Relaxed structures from a DFT study of these cases:
- (1,3-cyclohexadiene)(p-cymene)ruthenium adsorbed on a full inhibitor layer of bis(dimethylamino)dimethylsilane (bound by SiMe2(NMe2)2 → SiC6H17N2* + ½ H2; 1.9 per nm²) on bare Ru(0001)
- the reaction Ru(cymene)(chd) → C16H21Ru* + H* (by C-H scission; Ru(cymene)(chd) = (1,3-cyclohexadiene)(p-cymene)ruthenium) at a full inhibitor layer of bis(dimethylamino)dimethylsilane (bound by SiMe2(NMe2)2 → SiC6H17N2* + ½ H2; 1.9 per nm²) on bare Ru(0001)
- the reaction Ru(cymene)(chd) → Ru(cymene)* + chd* (Ru(cymene)(chd) = (1,3-cyclohexadiene)(p-cymene)ruthenium) at a full inhibitor layer of bis(dimethylamino)dimethylsilane (bound by SiMe2(NMe2)2 → SiC6H17N2* + ½ H2; 1.9 per nm²) on bare Ru(0001)
- the reaction [C6H17N2Si]* + Ru(cymene)(chd) → [C6H17N2Si]Ru(cymene)* + chd (Ru(cymene)(chd) = (1,3-cyclohexadiene)(p-cymene)ruthenium) at a full inhibitor layer of bis(dimethylamino)dimethylsilane (bound by SiMe2(NMe2)2 → SiC6H17N2* + ½ H2; 1.9 per nm²) on bare Ru(0001)
- (1,3-cyclohexadiene)(p-cymene)ruthenium adsorbed on a full inhibitor layer of bis(dimethylamino)dimethylsilane (bound by SiMe2(NMe2)2 → SiC6H17N2* + ½ H2; 1.9 per nm²), less one molecule per cell, on bare Ru(0001)
- the reaction Ru(cymene)(chd) → C16H21Ru* + H* (by C-H scission; Ru(cymene)(chd) = (1,3-cyclohexadiene)(p-cymene)ruthenium) at a full inhibitor layer of bis(dimethylamino)dimethylsilane (bound by SiMe2(NMe2)2 → SiC6H17N2* + ½ H2; 1.9 per nm²), less one molecule per cell, on bare Ru(0001)

They can include metastable forms and reference structures, such as a clean host or a free molecule. Learned potentials proposed many of the starting structures, and made any amorphous part.

A slab (C34H73N6Ru101Si3), relaxed in r2SCAN+rVV10 with the first 50 atoms held:
217
Lattice="13.485 0 0 -6.7425 11.6784 0 0 0 30" pbc="T T F"
Ru 0 1.557 6
Ru 2.697 1.557 6
Ru 5.394 1.557 6
Ru 8.091 1.557 6
Ru 10.788 1.557 6
Ru -1.349 3.893 6
Ru 1.348 3.893 6
Ru 4.045 3.893 6
Ru 6.742 3.893 6
Ru 9.439 3.893 6
Ru -2.697 6.229 6
Ru 0 6.229 6
Ru 2.697 6.229 6
Ru 5.394 6.229 6
Ru 8.091 6.229 6
Ru -4.046 8.564 6
Ru -1.349 8.564 6
Ru 1.348 8.564 6
Ru 4.045 8.564 6
Ru 6.742 8.564 6
Ru -5.394 10.9 6
Ru -2.697 10.9 6
Ru 0 10.9 6
Ru 2.697 10.9 6
Ru 5.394 10.9 6
Ru 1.348 0.779 8.126
Ru 4.045 0.779 8.126
Ru 6.742 0.779 8.126
Ru 9.439 0.779 8.126
Ru 12.136 0.779 8.126
Ru 0 3.114 8.126
Ru 2.697 3.114 8.126
Ru 5.394 3.114 8.126
Ru 8.091 3.114 8.126
Ru 10.788 3.114 8.126
Ru -1.349 5.45 8.126
Ru 1.348 5.45 8.126
Ru 4.045 5.45 8.126
Ru 6.742 5.45 8.126
Ru 9.439 5.45 8.126
Ru -2.697 7.786 8.126
Ru 0 7.786 8.126
Ru 2.697 7.786 8.126
Ru 5.394 7.786 8.126
Ru 8.091 7.786 8.126
Ru -4.046 10.121 8.126
Ru -1.349 10.121 8.126
Ru 1.348 10.121 8.126
Ru 4.045 10.121 8.126
Ru 6.742 10.121 8.126
Ru 2.691 1.55 10.242
Ru 5.401 1.559 10.246
Ru 8.091 1.55 10.236
Ru 10.796 1.557 10.245
Ru -1.343 3.881 10.249
Ru 1.347 3.895 10.238
Ru -2.696 6.23 10.244
Ru 2.704 6.231 10.249
Ru 5.395 6.218 10.25
Ru -4.041 8.583 10.245
Ru -1.355 8.569 10.241
Ru -5.399 10.908 10.226
Ru 2.702 10.898 10.239
Ru -0.016 1.56 10.268
Ru 4.063 3.896 10.261
Ru 6.732 3.904 10.263
Ru 9.444 3.896 10.256
Ru 0.001 6.235 10.252
Ru 8.089 6.228 10.264
Ru 4.036 8.546 10.264
Ru 1.359 8.552 10.259
Ru 6.749 8.578 10.258
Ru -2.706 10.898 10.26
Ru 0.001 10.897 10.27
Ru 5.396 10.907 10.272
Ru 1.364 0.75 12.285
Ru 6.752 0.741 12.272
Ru 4.048 0.791 12.297
Ru 9.416 0.79 12.271
Ru 0.038 3.132 12.346
Ru 2.715 3.097 12.255
Ru 8.104 3.112 12.262
Ru 10.774 3.159 12.334
Ru 4.015 5.431 12.341
Ru 9.436 5.44 12.269
Ru -1.33 5.471 12.264
Ru 1.339 5.489 12.271
Ru -2.716 7.793 12.339
Ru -0.008 7.772 12.285
Ru 5.414 7.791 12.281
Ru 8.071 7.826 12.273
Ru -1.333 10.141 12.294
Ru 1.353 10.122 12.307
Ru 4.078 10.085 12.291
Ru 6.756 10.107 12.292
Ru 12.112 0.774 12.38
Ru 5.413 3.072 12.365
Ru 6.756 5.486 12.383
Ru 2.667 7.828 12.409
Ru -4.025 10.1 12.497
H 2.706 0 13.421
C 2.751 9.083 14.227
C -3.234 9.177 14.183
H 3.769 9.589 14.243
H 2 9.939 14.185
H 8.794 7.487 14.319
H 9.735 1.192 14.42
H 7.829 3.219 14.399
C 10.742 3.57 14.46
C 3.776 5.203 14.473
H -1.08 6.732 14.522
H 5.224 7.349 14.467
H 7.265 1.525 14.552
H 2.215 2.784 14.556
N 5.736 2.962 14.618
N 0.165 3.148 14.588
H 1.123 5.03 14.577
C -3.676 7.83 14.559
H -0.194 8.822 14.572
N 11.826 0.845 14.663
H -2.569 4.628 14.689
N 6.611 5.745 14.734
H 4.933 1.023 14.751
H 1.254 1.345 14.792
H 2.966 4.537 14.769
H 8.68 5.282 14.78
H 6.891 7.856 14.844
C 7.11 2.551 14.904
H 9.788 3.315 14.929
H 3.512 6.19 14.854
H -6.558 11.501 14.927
H -0.592 5.071 14.96
H 3.44 11.235 14.974
C 10.419 0.608 15.061
C 1.321 2.398 15.057
Si -1.411 2.549 15.147
C 0.318 4.51 15.108
C 6.124 7.11 15.059
C -2.159 9.586 15.099
H -1.933 10.653 15.094
H 0.991 11.208 15.135
Si 5.322 4.608 15.184
H 5.501 10.532 15.222
C 4.869 1.976 15.29
H 3.837 2.307 15.281
C -1.408 7.244 15.45
C -0.966 8.697 15.362
C 5.928 11.53 15.358
C 7.872 5.512 15.479
H 0.994 6.943 15.505
C -2.892 7.159 15.566
H -3.267 6.215 15.939
H 7.334 2.582 15.982
H 8.139 6.403 16.047
H 10.226 0.91 16.1
H 1.446 2.519 16.14
H 5.841 7.2 16.115
Si 2.496 8.739 16.095
H 2.716 0.584 16.212
H 0.569 4.498 16.178
H 7.792 4.686 16.189
C 0.894 11.172 16.222
H 5.186 1.822 16.33
H -0.948 6.734 16.297
H -0.499 9.003 16.299
H 12.726 0.066 16.431
C 1.629 7.117 16.37
H -0.184 11.152 16.443
H 2.289 6.258 16.458
Ru -3.619 8.904 16.487
H 8.028 0.435 16.637
N 1.57 10.039 16.794
C -1.321 2.594 17.037
C 5.337 4.42 17.069
H 7.282 10.342 17.112
N 3.89 8.695 17.159
C 2.577 0.491 17.29
H 1.003 7.16 17.266
H 4.038 10.789 17.285
H -1.301 3.639 17.357
H 6.05 3.671 17.427
H 4.346 4.109 17.413
H -0.443 2.103 17.466
H 11.281 2.146 17.501
H 3.898 6.622 17.517
C -5.303 9.916 17.532
H 1.628 0.96 17.551
H 5.575 5.353 17.576
H 9.964 5.199 17.659
C -4.162 10.734 17.698
H 3.376 1.046 17.784
C 4.352 9.899 17.822
H 7.26 7.996 17.923
H 5.443 9.905 17.911
C 4.168 7.554 18.002
C 8.171 8.575 17.998
C 1.248 9.91 18.2
C -2.975 10.128 18.177
H -2.062 10.712 18.218
H 7.582 5.745 18.316
H -2.17 6.103 18.342
H 5.236 7.504 18.252
H 0.169 9.733 18.349
C -4.146 7.99 18.526
C -3.125 5.633 18.58
C -2.952 8.772 18.568
H 1.786 9.078 18.656
H 3.95 9.97 18.846
H 1.508 10.822 18.755
H -2.033 8.334 18.94
H 3.628 7.607 18.965
C 9.361 6.62 19.188
H 10.544 4.812 19.277
C 7.988 5.971 19.302
H 8.065 5.028 19.847
H 7.275 6.609 19.828
H -3.778 6.833 20.209

A slab (C18H51N6Ru100Si3), relaxed in r2SCAN+rVV10 with the first 50 atoms held:
178
Lattice="13.485 0 0 -6.7425 11.6784 0 0 0 25" pbc="T T F"
Ru 0 1.557 6
Ru 2.697 1.557 6
Ru 5.394 1.557 6
Ru 8.091 1.557 6
Ru 10.788 1.557 6
Ru -1.349 3.893 6
Ru 1.348 3.893 6
Ru 4.045 3.893 6
Ru 6.742 3.893 6
Ru 9.439 3.893 6
Ru -2.697 6.229 6
Ru 0 6.229 6
Ru 2.697 6.229 6
Ru 5.394 6.229 6
Ru 8.091 6.229 6
Ru -4.046 8.564 6
Ru -1.349 8.564 6
Ru 1.348 8.564 6
Ru 4.045 8.564 6
Ru 6.742 8.564 6
Ru -5.394 10.9 6
Ru -2.697 10.9 6
Ru 0 10.9 6
Ru 2.697 10.9 6
Ru 5.394 10.9 6
Ru 1.348 0.779 8.126
Ru 4.045 0.779 8.126
Ru 6.742 0.779 8.126
Ru 9.439 0.779 8.126
Ru 12.136 0.779 8.126
Ru 0 3.114 8.126
Ru 2.697 3.114 8.126
Ru 5.394 3.114 8.126
Ru 8.091 3.114 8.126
Ru 10.788 3.114 8.126
Ru -1.349 5.45 8.126
Ru 1.348 5.45 8.126
Ru 4.045 5.45 8.126
Ru 6.742 5.45 8.126
Ru 9.439 5.45 8.126
Ru -2.697 7.786 8.126
Ru 0 7.786 8.126
Ru 2.697 7.786 8.126
Ru 5.394 7.786 8.126
Ru 8.091 7.786 8.126
Ru -4.046 10.121 8.126
Ru -1.349 10.121 8.126
Ru 1.348 10.121 8.126
Ru 4.045 10.121 8.126
Ru 6.742 10.121 8.126
Ru 2.691 1.557 10.248
Ru 8.09 1.56 10.229
Ru 5.404 6.219 10.247
Ru -1.345 8.564 10.241
Ru 1.331 8.556 10.227
Ru 6.749 8.566 10.246
Ru -5.394 10.905 10.24
Ru -2.697 10.905 10.25
Ru 2.691 10.904 10.242
Ru 5.394 10.901 10.243
Ru -0.009 1.556 10.271
Ru 5.393 1.562 10.252
Ru 10.801 1.562 10.253
Ru -1.344 3.884 10.257
Ru 1.343 3.886 10.255
Ru 4.056 3.89 10.26
Ru 6.73 3.905 10.274
Ru 9.445 3.895 10.254
Ru -2.696 6.226 10.257
Ru -0.005 6.237 10.258
Ru 2.701 6.225 10.264
Ru 8.09 6.226 10.258
Ru -4.042 8.566 10.251
Ru 4.041 8.561 10.258
Ru -0.004 10.903 10.253
Ru 1.39 0.761 12.284
Ru 4.038 0.751 12.298
Ru 6.751 0.752 12.276
Ru 9.401 0.765 12.261
Ru 2.683 3.096 12.278
Ru 8.102 3.119 12.268
Ru 10.742 3.112 12.348
Ru 1.346 5.444 12.273
Ru -1.361 5.489 12.294
Ru 4.016 5.451 12.339
Ru 9.454 5.476 12.29
Ru -2.684 7.789 12.301
Ru 2.67 7.796 12.307
Ru 5.393 7.818 12.275
Ru 8.139 7.824 12.281
Ru -4.043 10.124 12.305
Ru -1.389 10.147 12.291
Ru 1.338 10.126 12.323
Ru 4.063 10.105 12.267
Ru 6.76 10.095 12.28
Ru 12.126 0.72 12.373
Ru 0.011 3.107 12.39
Ru 5.392 3.09 12.37
Ru 6.771 5.5 12.389
Ru 0.002 7.808 12.398
C 1.199 8.569 14.052
H 2.215 8.069 14.225
H 1.47 9.694 14.161
C 10.434 2.987 14.484
H 7.667 3.079 14.492
H -1.294 4.954 14.516
C 3.8 5.458 14.477
H 5.419 7.528 14.462
N 12.041 0.5 14.64
N 5.568 3.072 14.632
H 4.091 10.441 14.641
H 9.912 0.275 14.748
H 6.933 1.482 14.68
N -0.138 3.178 14.68
N 6.701 5.816 14.68
H 7.154 7.879 14.708
H 0.645 0.117 14.822
H 4.639 1.191 14.836
H 9.558 2.394 14.767
H 2.92 4.914 14.826
H 0.438 5.21 14.847
H 3.654 6.483 14.817
H 6.36 10.373 14.788
H 10.298 3.986 14.911
H 1.448 1.819 15.039
C 6.873 2.524 15.003
H 3.555 2.572 15.014
H 8.734 6.28 14.96
C 6.333 7.215 14.996
H 0.337 11.131 15.011
H 1.868 3.523 15.105
C -0.424 4.574 15.071
C 4.083 11.454 15.081
Si 11.919 2.209 15.173
Si 5.325 4.769 15.175
C 6.436 11.401 15.171
C 4.547 2.202 15.253
H 8.345 4.588 15.263
C 1.103 2.796 15.371
C 7.985 5.601 15.385
H -1.557 6.887 15.376
H -1.9 8.598 15.378
Si 0.474 8.338 15.79
C -1.313 7.82 15.882
H 7.055 2.57 16.088
H -0.641 4.653 16.143
H 6.14 7.346 16.072
C 0.301 11.133 16.104
H 3.222 8.303 16.172
H 4.063 11.343 16.175
H 4.679 2.15 16.343
H 6.416 11.364 16.269
H -0.72 11.433 16.397
H 7.728 0.236 16.467
H 0.981 2.806 16.463
H 7.878 5.817 16.457
N 0.672 9.849 16.64
N 1.478 7.232 16.67
H -1.65 7.77 16.923
H 3.498 6.773 17.017
C 2.84 7.645 16.956
C 11.921 2.151 17.061
C 5.379 4.697 17.062
H 10.988 1.694 17.402
H 4.432 4.311 17.449
H -0.74 1.589 17.506
H -1.541 3.158 17.484
H 6.18 4.072 17.463
H 1.498 5.297 17.512
H 5.508 5.695 17.488
H -0.07 6.123 17.549
C 1.005 6.272 17.641
H 2.914 8.191 17.911
C 0.532 9.83 18.083
H -0.498 10.056 18.403
H 0.802 8.855 18.49
H 1.187 10.582 18.543
H 1.208 6.602 18.673

A slab (C28H65N6Ru101Si3), relaxed in r2SCAN+rVV10 with the first 50 atoms held:
203
Lattice="13.485 0 0 -6.7425 11.6784 0 0 0 30" pbc="T T F"
Ru 0 1.557 6
Ru 2.697 1.557 6
Ru 5.394 1.557 6
Ru 8.091 1.557 6
Ru 10.788 1.557 6
Ru -1.349 3.893 6
Ru 1.348 3.893 6
Ru 4.045 3.893 6
Ru 6.742 3.893 6
Ru 9.439 3.893 6
Ru -2.697 6.229 6
Ru 0 6.229 6
Ru 2.697 6.229 6
Ru 5.394 6.229 6
Ru 8.091 6.229 6
Ru -4.046 8.564 6
Ru -1.349 8.564 6
Ru 1.348 8.564 6
Ru 4.045 8.564 6
Ru 6.742 8.564 6
Ru -5.394 10.9 6
Ru -2.697 10.9 6
Ru 0 10.9 6
Ru 2.697 10.9 6
Ru 5.394 10.9 6
Ru 1.348 0.779 8.126
Ru 4.045 0.779 8.126
Ru 6.742 0.779 8.126
Ru 9.439 0.779 8.126
Ru 12.136 0.779 8.126
Ru 0 3.114 8.126
Ru 2.697 3.114 8.126
Ru 5.394 3.114 8.126
Ru 8.091 3.114 8.126
Ru 10.788 3.114 8.126
Ru -1.349 5.45 8.126
Ru 1.348 5.45 8.126
Ru 4.045 5.45 8.126
Ru 6.742 5.45 8.126
Ru 9.439 5.45 8.126
Ru -2.697 7.786 8.126
Ru 0 7.786 8.126
Ru 2.697 7.786 8.126
Ru 5.394 7.786 8.126
Ru 8.091 7.786 8.126
Ru -4.046 10.121 8.126
Ru -1.349 10.121 8.126
Ru 1.348 10.121 8.126
Ru 4.045 10.121 8.126
Ru 6.742 10.121 8.126
Ru 2.694 1.557 10.248
Ru 8.088 1.554 10.239
Ru 2.705 6.22 10.25
Ru -1.351 8.585 10.215
Ru 6.745 8.568 10.249
Ru -5.398 10.906 10.24
Ru 2.7 10.902 10.244
Ru 5.392 10.903 10.245
Ru -0.01 1.56 10.268
Ru 5.396 1.562 10.251
Ru 10.8 1.559 10.254
Ru -1.344 3.881 10.255
Ru 1.346 3.888 10.254
Ru 4.057 3.892 10.264
Ru 6.727 3.906 10.275
Ru 9.444 3.892 10.26
Ru -2.703 6.227 10.257
Ru 0 6.23 10.253
Ru 5.399 6.218 10.254
Ru 8.087 6.225 10.253
Ru -4.046 8.564 10.252
Ru 1.346 8.557 10.253
Ru 4.041 8.566 10.253
Ru -2.682 10.903 10.253
Ru -0.013 10.899 10.253
Ru 6.744 0.729 12.283
Ru 1.39 0.765 12.28
Ru 4.042 0.76 12.294
Ru 9.401 0.766 12.267
Ru 2.694 3.083 12.275
Ru 8.1 3.111 12.269
Ru -1.356 5.444 12.277
Ru 1.349 5.476 12.274
Ru 9.442 5.471 12.287
Ru -2.708 7.79 12.326
Ru -0.01 7.782 12.308
Ru 2.689 7.79 12.284
Ru 5.381 7.824 12.278
Ru 8.118 7.822 12.277
Ru -4.088 10.145 12.288
Ru 1.381 10.132 12.298
Ru 4.028 10.085 12.28
Ru 6.763 10.101 12.283
Ru 12.13 0.733 12.375
Ru 0.025 3.122 12.39
Ru 5.398 3.09 12.382
Ru 10.749 3.124 12.358
Ru 4.014 5.453 12.356
Ru 6.771 5.504 12.392
Ru -1.346 10.122 12.414
C -1.396 8.711 14.036
H -0.552 7.907 14.137
H -2.356 8.049 14.169
H 7.735 3.197 14.438
C 10.53 3.129 14.508
C 3.812 5.453 14.509
H 5.383 7.52 14.463
H 1.377 10.007 14.526
N 12.049 0.586 14.649
H 9.913 0.461 14.733
H 7.09 1.558 14.652
N 5.64 3.079 14.655
N -0.027 3.21 14.682
H -1.081 5.056 14.667
N 6.709 5.84 14.694
H 7.111 7.916 14.693
H 4.026 10.59 14.689
H -3.443 10.704 14.725
H 0.623 0.068 14.816
H 9.635 2.603 14.849
H 2.954 4.862 14.835
H 0.68 5.203 14.783
H 4.84 1.144 14.871
H 10.465 4.154 14.89
H 8.73 6.359 14.944
H 3.625 6.466 14.886
H 6.245 10.399 14.86
H 1.461 1.725 14.965
C 6.986 2.599 14.977
H 2.023 3.383 14.97
C 6.307 7.235 14.995
H 1.389 8.289 15.031
H 3.678 2.449 15.133
C -0.183 4.616 15.118
C 4.057 11.611 15.098
Si 11.995 2.302 15.184
Si 5.351 4.774 15.202
C 6.397 11.433 15.199
C 4.703 2.14 15.31
C 1.216 2.73 15.301
H 8.392 4.668 15.302
C 8.002 5.674 15.395
C 1.437 9.315 15.394
C -3.605 10.667 15.809
Si -1.291 9.109 15.87
H 2.408 9.477 15.867
H 0.421 11.671 15.876
H -4.449 9.985 16.009
H 7.209 2.661 16.055
H -1.528 6.643 16.075
H 6.118 7.373 16.072
H -3.912 11.674 16.128
H -0.241 4.696 16.213
H 4.02 11.544 16.196
N 0.364 9.612 16.345
H 6.398 11.445 16.299
H 4.896 2.076 16.39
H 1.164 2.768 16.399
H 7.897 5.918 16.461
N -2.394 10.273 16.496
C -1.65 7.48 16.762
C 0.518 11.021 16.751
H 2.859 7.616 16.904
H -2.708 7.523 17.046
C 12.005 2.256 17.069
C 5.411 4.716 17.084
H 1.512 11.152 17.185
H 11.089 1.776 17.426
H 2.42 5.21 17.421
H -0.635 1.736 17.526
H -1.491 3.274 17.465
H 4.57 4.141 17.478
H 6.328 4.281 17.491
H 5.31 5.723 17.499
H -0.227 11.304 17.488
H -1.152 7.111 17.722
C 2.245 7.39 17.774
H 3.298 9.896 17.834
C -2.565 10.291 17.939
C 1.982 5.984 18.043
Ru 0.335 8.237 18.041
H -3.41 9.665 18.263
H -2.75 11.313 18.293
H -1.663 9.92 18.449
H 4.958 8.229 18.572
H 1.101 3.577 18.756
C 2.25 8.374 18.848
C 3.229 9.519 18.865
C 1.127 5.704 19.06
H 5.354 9.827 19.23
C 4.623 9.015 19.253
H -0.396 4.242 19.431
C 0.696 4.327 19.438
H 1.778 10.982 19.556
H 3.464 11.531 19.633
C 0.579 6.848 19.779
C 2.803 10.671 19.767
C 1.323 8.066 19.884
H 4.607 8.597 20.262
H 1.018 4.079 20.454
H -0.182 6.658 20.529
H 1.136 8.748 20.705
H 2.857 10.38 20.819

A slab (C28H56N4Ru101Si2), relaxed in r2SCAN+rVV10 with the first 50 atoms held:
191
Lattice="13.485 0 0 -6.7425 11.6784 0 0 0 27.5" pbc="T T F"
Ru 0 1.557 6
Ru 2.697 1.557 6
Ru 5.394 1.557 6
Ru 8.091 1.557 6
Ru 10.788 1.557 6
Ru -1.349 3.893 6
Ru 1.348 3.893 6
Ru 4.045 3.893 6
Ru 6.742 3.893 6
Ru 9.439 3.893 6
Ru -2.697 6.229 6
Ru 0 6.229 6
Ru 2.697 6.229 6
Ru 5.394 6.229 6
Ru 8.091 6.229 6
Ru -4.046 8.564 6
Ru -1.349 8.564 6
Ru 1.348 8.564 6
Ru 4.045 8.564 6
Ru 6.742 8.564 6
Ru -5.394 10.9 6
Ru -2.697 10.9 6
Ru 0 10.9 6
Ru 2.697 10.9 6
Ru 5.394 10.9 6
Ru 1.348 0.779 8.126
Ru 4.045 0.779 8.126
Ru 6.742 0.779 8.126
Ru 9.439 0.779 8.126
Ru 12.136 0.779 8.126
Ru 0 3.114 8.126
Ru 2.697 3.114 8.126
Ru 5.394 3.114 8.126
Ru 8.091 3.114 8.126
Ru 10.788 3.114 8.126
Ru -1.349 5.45 8.126
Ru 1.348 5.45 8.126
Ru 4.045 5.45 8.126
Ru 6.742 5.45 8.126
Ru 9.439 5.45 8.126
Ru -2.697 7.786 8.126
Ru 0 7.786 8.126
Ru 2.697 7.786 8.126
Ru 5.394 7.786 8.126
Ru 8.091 7.786 8.126
Ru -4.046 10.121 8.126
Ru -1.349 10.121 8.126
Ru 1.348 10.121 8.126
Ru 4.045 10.121 8.126
Ru 6.742 10.121 8.126
Ru 2.691 1.556 10.248
Ru 5.394 1.561 10.249
Ru 8.089 1.555 10.238
Ru -4.043 8.567 10.249
Ru -1.349 8.57 10.241
Ru 1.347 8.565 10.249
Ru 6.746 8.569 10.248
Ru -5.394 10.904 10.242
Ru 2.694 10.898 10.243
Ru 5.393 10.904 10.248
Ru -0.01 1.559 10.272
Ru 10.801 1.559 10.252
Ru -1.343 3.884 10.255
Ru 1.343 3.888 10.255
Ru 4.054 3.892 10.26
Ru 6.73 3.903 10.27
Ru 9.446 3.893 10.253
Ru -2.696 6.228 10.255
Ru -0.004 6.231 10.255
Ru 2.701 6.224 10.256
Ru 5.398 6.221 10.252
Ru 8.089 6.23 10.257
Ru 4.041 8.566 10.255
Ru -2.694 10.902 10.254
Ru -0.004 10.898 10.251
Ru 6.755 0.735 12.282
Ru 1.388 0.76 12.287
Ru 4.032 0.754 12.295
Ru 9.402 0.757 12.266
Ru 2.686 3.091 12.275
Ru 8.103 3.115 12.267
Ru 10.748 3.123 12.348
Ru -1.36 5.487 12.291
Ru 1.34 5.481 12.28
Ru 4.013 5.457 12.349
Ru 9.452 5.479 12.288
Ru -2.691 7.791 12.306
Ru -0.001 7.792 12.302
Ru 2.663 7.804 12.298
Ru 5.382 7.822 12.278
Ru 8.137 7.826 12.283
Ru -4.047 10.129 12.306
Ru -1.352 10.116 12.306
Ru 1.343 10.116 12.306
Ru 4.024 10.084 12.286
Ru 6.759 10.103 12.286
Ru 12.125 0.73 12.381
Ru 0.017 3.12 12.397
Ru 5.397 3.092 12.366
Ru 6.77 5.495 12.38
H 7.673 2.91 14.501
C 10.485 3.111 14.486
C 3.834 5.478 14.501
H 5.509 7.533 14.508
N 12.007 0.571 14.646
N 5.567 3.044 14.61
H 9.869 0.462 14.697
H 6.827 1.364 14.691
N -0.085 3.197 14.693
H -1.152 5.05 14.685
N 6.739 5.774 14.653
H 7.263 7.821 14.681
H 3.963 10.577 14.693
H 4.556 1.202 14.776
H 9.586 2.585 14.82
H 0.609 5.186 14.794
H 3.711 6.509 14.849
H 6.218 10.39 14.846
H 0.583 0.076 14.888
H 1.469 1.772 14.94
H 3.533 2.628 14.947
H 10.419 4.133 14.871
H 2.947 4.944 14.85
H 8.797 6.13 14.853
C 6.834 2.415 15
C 6.431 7.18 14.998
H -0.321 7.424 15.026
H 1.923 3.459 15.137
C -0.254 4.602 15.129
C 4.003 11.607 15.081
C 4.499 2.211 15.201
Si 11.94 2.286 15.185
H 8.327 4.468 15.216
Si 5.359 4.745 15.171
H -1.45 10.671 15.214
C 6.345 11.417 15.216
C 1.146 2.728 15.348
C 8.028 5.502 15.321
H 1.076 10.927 15.278
H -2.731 7.595 15.426
H 1.985 7.659 15.873
H 6.996 2.442 16.088
H 6.299 7.303 16.083
C -0.15 7.495 16.1
C -0.934 10.898 16.147
H -0.317 4.683 16.223
C 0.484 11.039 16.186
H 3.943 11.561 16.177
H 4.61 2.131 16.29
H 6.295 11.399 16.314
H 1.029 2.661 16.438
H 7.972 5.753 16.388
H -2.91 6.19 16.483
C -2.648 7.255 16.463
C 1.173 7.617 16.59
H 4.019 7.631 16.805
H 3.467 9.304 16.883
C 5.451 4.659 17.05
C -1.262 7.456 16.986
C 11.914 2.244 17.07
H -3.387 7.789 17.065
Ru -0.087 9.327 17.279
H 10.96 1.829 17.407
H 6.305 4.092 17.43
C -1.561 10.905 17.436
H -0.774 1.663 17.539
H -1.518 3.26 17.471
H 4.546 4.198 17.451
H 5.508 5.662 17.48
C 3.816 8.463 17.484
H -2.61 10.612 17.455
C 1.018 11.177 17.51
H 2.101 11.111 17.605
C 1.407 7.839 17.968
H 4.76 8.741 17.959
H 5.069 1.214 18.285
H 7.364 1.486 18.262
C -1.013 7.628 18.374
C 5.576 0.255 18.478
C 7.099 0.442 18.496
C 2.789 8.065 18.537
H 3.286 5.959 18.612
C 0.294 7.831 18.868
H -1.854 7.677 19.056
C 3.245 6.812 19.292
H 2.699 8.887 19.258
H 7.496 0.25 19.496
H -1.522 11.6 19.457
H 4.24 6.954 19.719
H 0.456 8.002 19.925
H 2.558 6.563 20.102
